Relaxed structures from a DFT study of a free-standing 0.42 nm thick (110) film of RhAl (Pm-3m); 2 atomic layers

They can include metastable forms, forms that only their symmetry keeps from distorting, and reference structures, such as a clean host or a free molecule. Many lattices were held, and may come from another functional.

A film (2 Al and 2 Rh atoms), relaxed in PBEsol:
4
Lattice="2.9774 0 0 0 4.2107 0 0 0 17.1" pbc="T T F"
Al 1.489 0 7.493
Rh 0 2.105 7.554
Rh 0 0 9.546
Al 1.489 2.105 9.607

A film (2 Al and 2 Rh atoms), relaxed in r2SCAN:
4
Lattice="2.9774 0 0 0 4.2107 0 0 0 17.1" pbc="T T F"
Al 1.489 0 7.515
Rh 0 2.105 7.537
Rh 0 0 9.563
Al 1.489 2.105 9.585
